Relaxed surfaces of GeSe (Pnma)

Miller indices refer to the conventional cell with roughly a = 11.0 Å, b = 3.8 Å, c = 4.5 Å. A slab's termination, or an adsorbate's site, needn't be the most stable one. Unless it was free, the lattice is the bulk crystal's, which may come from another functional.

A (100) slab (8 Ge and 8 Se atoms), relaxed in r2SCAN+rVV10 with the first 8 atoms held:
16
Lattice="3.7897 0 0 0 4.5935 0 0 0 33.1607" pbc="T T F"
Ge 0.947 0.544 12.454
Se 2.842 2.242 12.714
Se 0.947 4.538 14.942
Ge 2.842 2.841 15.202
Ge 0.947 1.753 17.959
Se 2.842 0.055 18.219
Se 0.947 2.352 20.446
Ge 2.842 4.049 20.706
Ge 0.947 1.788 7.021
Se 2.842 0.072 7.204
Se 0.947 2.358 9.482
Ge 2.842 4.075 9.685
Ge 0.947 0.519 23.475
Se 2.842 2.235 23.679
Se 0.947 4.521 25.956
Ge 2.842 2.805 26.14
